Relaxed crystal structures

KGaSi (P63/mmc), relaxed in r2SCAN:
{"group": "P6_3/mmc", "cell": {"a": 4.15, "c": 10.857}, "sites": [["K", "2a", 0, 0, 0], ["Ga", "2c", "1/3", "2/3", 0.25], ["Si", "2d", "1/3", "2/3", 0.75]]}

KAlSn (P-6m2), relaxed in r2SCAN:
{"group": "P-6m2", "cell": {"a": 4.58, "c": 5.624}, "sites": [["K", "1a", 0, 0, 0], ["Al", "1d", "1/3", "2/3", 0.5], ["Sn", "1f", "2/3", "1/3", 0.5]]}

KAlGe (P-6m2), relaxed in r2SCAN:
{"group": "P-6m2", "cell": {"a": 4.262, "c": 5.517}, "sites": [["K", "1a", 0, 0, 0], ["Al", "1d", "1/3", "2/3", 0.5], ["Ge", "1f", "2/3", "1/3", 0.5]]}

KNaBe2Sb2 (P-6m2), relaxed in r2SCAN:
{"group": "P-6m2", "cell": {"a": 4.173, "c": 10.219}, "sites": [["K", "1a", 0, 0, 0], ["Na", "1b", 0, 0, 0.5], ["Be", "2h", "1/3", "2/3", 0.27], ["Sb", "2i", "2/3", "1/3", 0.2663]]}
